Relaxed structures: P-62m Pd2Si(0001) on P63/mmc Be(0001)

1 cell of Pd2Si(0001) on 9 of Be(0001), with [11-20] along [11-20]; the film is strained by +4.9% and +4.9% in the plane and −9.7% along its normal. The learned potential PET-MAD placed the film on the substrate, for up to three pairs of terminations. DFT then relaxed up to 6 Å on each side of the interface, with the rest of the substrate held and the rest of the film rigid, and the same atoms of each slab alone.

The interface (54 Be, 24 Pd and 12 Si atoms), relaxed in r2SCAN+rVV10:
90
Lattice="6.7842 0 0 -3.3921 5.8753 0 0 0 35.84" pbc="T T F"
Be -0.001 1.306 6.989
Be 2.261 1.306 6.989
Be 4.522 1.306 6.989
Be -1.132 3.265 6.989
Be 1.13 3.265 6.989
Be 3.391 3.265 6.989
Be -2.262 5.223 6.989
Be -0.001 5.223 6.989
Be 2.261 5.223 6.989
Be 1.131 0.656 8.819
Be 3.392 0.656 8.819
Be 5.654 0.656 8.819
Be 0 2.614 8.819
Be 2.262 2.614 8.819
Be 4.523 2.614 8.819
Be -1.131 4.573 8.819
Be 1.131 4.573 8.819
Be 3.392 4.573 8.819
Be 0.003 1.307 10.604
Be 2.264 1.307 10.604
Be 4.526 1.307 10.604
Be -1.128 3.266 10.604
Be 1.134 3.266 10.604
Be 3.395 3.266 10.604
Be -2.259 5.224 10.604
Be 0.003 5.224 10.604
Be 2.264 5.224 10.604
Be 5.66 0.649 12.413
Be 1.139 0.653 12.414
Be 3.401 0.654 12.4
Be 0.005 2.612 12.413
Be 2.271 2.603 12.395
Be 4.536 2.618 12.394
Be -1.127 4.569 12.4
Be 1.138 4.567 12.401
Be 3.39 4.57 12.395
Be 0.003 1.305 14.224
Be 2.255 1.274 14.239
Be 4.529 1.325 14.16
Be 1.161 3.249 14.16
Be -1.084 3.273 14.239
Be 3.396 3.263 14.172
Be -2.274 5.206 14.159
Be 0.004 5.221 14.185
Be 2.249 5.255 14.238
Be 2.337 2.561 15.935
Be 4.543 2.687 15.934
Be 3.33 4.535 15.93
Be 3.437 0.631 15.982
Be 1.109 4.549 15.983
Be -1.119 4.603 15.986
Be 1.106 0.623 16.058
Be 5.66 0.692 16.061
Be 0.054 2.591 16.057
Pd 4.313 1.648 17.908
Pd 1.551 3.28 17.907
Pd -2.448 4.847 17.903
Si 0.006 5.221 18.091
Si 0.012 1.304 18.211
Pd 2.098 0.983 19.575
Pd -0.767 3.272 19.577
Si 3.398 3.256 19.57
Pd 2.084 5.521 19.577
Pd 4.33 1.651 21.151
Pd 1.543 3.257 21.151
Pd -2.463 4.862 21.153
Si 0.009 1.303 21.251
Si 0.008 5.221 21.259
Si 3.399 3.257 22.75
Pd 2.067 0.973 22.751
Pd -0.742 3.249 22.75
Pd 2.082 5.55 22.75
Si 0.005 1.3 24.327
Pd 4.317 1.658 24.327
Pd 1.555 3.259 24.327
Pd -2.463 4.854 24.326
Si 0.006 5.215 24.326
Pd 2.08 0.989 25.868
Pd -0.762 3.253 25.866
Si 3.399 3.257 25.922
Pd 2.087 5.531 25.867
Pd 4.355 1.593 27.443
Pd 1.479 3.263 27.443
Pd -2.422 4.918 27.443
Si 0.007 1.301 27.646
Si 0.005 5.217 27.664
Pd 2.142 1.094 28.93
Pd -0.885 3.251 28.929
Pd 2.151 5.428 28.93
Si 3.399 3.258 28.961

The strained slab of P-62m Pd2Si(0001) alone (24 Pd and 12 Si atoms), relaxed in r2SCAN+rVV10:
36
Lattice="6.7842 0 0 -3.3921 5.8753 0 0 0 24" pbc="T T F"
Pd 4.392 1.529 6.509
Pd 1.407 3.254 6.509
Pd -2.39 4.977 6.512
Si 0.008 1.295 6.855
Si 0.005 5.213 6.86
Si 3.395 3.249 7.869
Pd 2.113 1.03 8.042
Pd -0.818 3.251 8.036
Pd 2.115 5.477 8.036
Pd 4.316 1.662 9.627
Pd 1.562 3.259 9.627
Pd -2.472 4.831 9.624
Si 0.011 1.294 9.72
Si 0.002 5.216 9.728
Pd 2.065 0.966 11.244
Pd -0.744 3.242 11.243
Si 3.397 3.25 11.243
Pd 2.081 5.544 11.243
Si 0.004 1.293 12.82
Pd 4.315 1.651 12.819
Pd 1.554 3.252 12.82
Pd -2.464 4.847 12.819
Si 0.004 5.209 12.819
Pd 2.079 0.982 14.361
Pd -0.763 3.246 14.359
Si 3.398 3.25 14.414
Pd 2.086 5.524 14.36
Pd 4.353 1.586 15.936
Pd 1.477 3.256 15.936
Pd -2.424 4.911 15.936
Si 0.006 1.294 16.139
Si 0.004 5.21 16.157
Pd 2.141 1.087 17.423
Pd -0.887 3.244 17.422
Pd 2.15 5.421 17.422
Si 3.397 3.251 17.454

The interface (54 Be, 24 Pd and 12 Si atoms), relaxed in r2SCAN+rVV10:
90
Lattice="6.7842 0 0 -3.3921 5.8753 0 0 0 35.84" pbc="T T F"
Be -0.001 1.306 6.98
Be 2.261 1.306 6.98
Be 4.522 1.306 6.98
Be -1.132 3.265 6.98
Be 1.13 3.265 6.98
Be 3.391 3.265 6.98
Be -2.262 5.223 6.98
Be -0.001 5.223 6.98
Be 2.261 5.223 6.98
Be 1.131 0.656 8.81
Be 3.392 0.656 8.81
Be 5.654 0.656 8.81
Be 0 2.614 8.81
Be 2.262 2.614 8.81
Be 4.523 2.614 8.81
Be -1.131 4.573 8.81
Be 1.131 4.573 8.81
Be 3.392 4.573 8.81
Be 0.003 1.307 10.596
Be 2.264 1.307 10.596
Be 4.526 1.307 10.596
Be -1.128 3.266 10.596
Be 1.134 3.266 10.596
Be 3.395 3.266 10.596
Be -2.259 5.224 10.596
Be 0.003 5.224 10.596
Be 2.264 5.224 10.596
Be 5.656 0.645 12.389
Be 1.143 0.652 12.405
Be 3.395 0.659 12.389
Be 0.006 2.611 12.396
Be 2.266 2.61 12.396
Be 4.535 2.611 12.386
Be -1.128 4.566 12.405
Be 1.137 4.572 12.394
Be 3.395 4.574 12.407
Be 0.005 1.291 14.153
Be 2.243 1.318 14.228
Be 4.528 1.305 14.181
Be -1.096 3.277 14.224
Be 1.137 3.264 14.175
Be 3.416 3.268 14.15
Be -2.256 5.219 14.247
Be -0.006 5.237 14.154
Be 2.268 5.187 14.229
Be 5.626 0.618 15.93
Be 3.391 0.698 15.934
Be 4.578 2.6 15.911
Be 0.035 2.554 15.995
Be 2.307 2.657 15.981
Be 1.084 4.569 15.989
Be 1.171 0.626 16.08
Be -1.155 4.555 16.095
Be 3.408 4.605 16.102
Pd -0.299 1.126 17.913
Pd 3.72 3.018 17.904
Si 1.165 3.246 17.93
Pd 0.073 5.57 17.919
Pd -0.715 3.298 19.548
Si -2.222 5.202 19.462
Pd 2.047 1.591 19.556
Pd 2.16 4.83 19.553
Si 4.555 1.284 19.68
Pd -0.162 0.967 21.119
Si 1.16 3.239 21.115
Pd 3.794 3.23 21.124
Pd -0.145 5.518 21.115
Si 4.555 1.282 22.707
Pd 2.082 1.64 22.706
Pd -0.679 3.242 22.707
Pd 2.087 4.836 22.706
Si -2.228 5.198 22.706
Pd -0.167 0.955 24.285
Si 1.165 3.24 24.284
Pd 3.808 3.231 24.284
Pd -0.152 5.533 24.284
Si 4.557 1.284 25.794
Si -2.229 5.2 25.786
Pd 2.079 1.647 25.864
Pd -0.672 3.245 25.864
Pd 2.085 4.829 25.865
Pd -0.128 1.009 27.42
Pd 3.743 3.237 27.422
Pd -0.126 5.474 27.423
Si 1.164 3.239 27.615
Si 4.554 1.282 28.679
Si -2.229 5.2 28.675
Pd 2.153 1.52 28.982
Pd -0.822 3.239 28.981
Pd 2.157 4.959 28.979

The strained slab of P-62m Pd2Si(0001) alone (24 Pd and 12 Si atoms), relaxed in r2SCAN+rVV10:
36
Lattice="6.7842 0 0 -3.3921 5.8753 0 0 0 24" pbc="T T F"
Pd -0.087 1.07 6.549
Si 1.168 3.236 6.521
Pd 3.674 3.233 6.548
Pd -0.083 5.408 6.548
Si 4.559 1.276 7.817
Si -2.226 5.193 7.809
Pd 2.125 1.568 8.037
Pd -0.756 3.236 8.037
Pd 2.131 4.9 8.031
Si 1.169 3.238 9.567
Pd -0.146 0.971 9.654
Pd 3.785 3.233 9.658
Pd -0.137 5.505 9.657
Si 4.559 1.279 11.181
Pd 2.087 1.637 11.18
Pd -0.675 3.238 11.181
Pd 2.092 4.833 11.18
Si -2.224 5.194 11.18
Pd -0.163 0.951 12.758
Si 1.169 3.236 12.757
Pd 3.812 3.227 12.757
Pd -0.148 5.529 12.757
Si 4.561 1.28 14.268
Pd 2.083 1.644 14.338
Pd -0.668 3.242 14.337
Pd 2.089 4.825 14.339
Si -2.225 5.197 14.26
Pd -0.124 1.006 15.894
Pd 3.747 3.234 15.896
Pd -0.121 5.47 15.897
Si 1.168 3.235 16.089
Si -2.225 5.196 17.148
Si 4.558 1.278 17.152
Pd 2.157 1.516 17.455
Pd -0.818 3.236 17.454
Pd 2.161 4.955 17.453
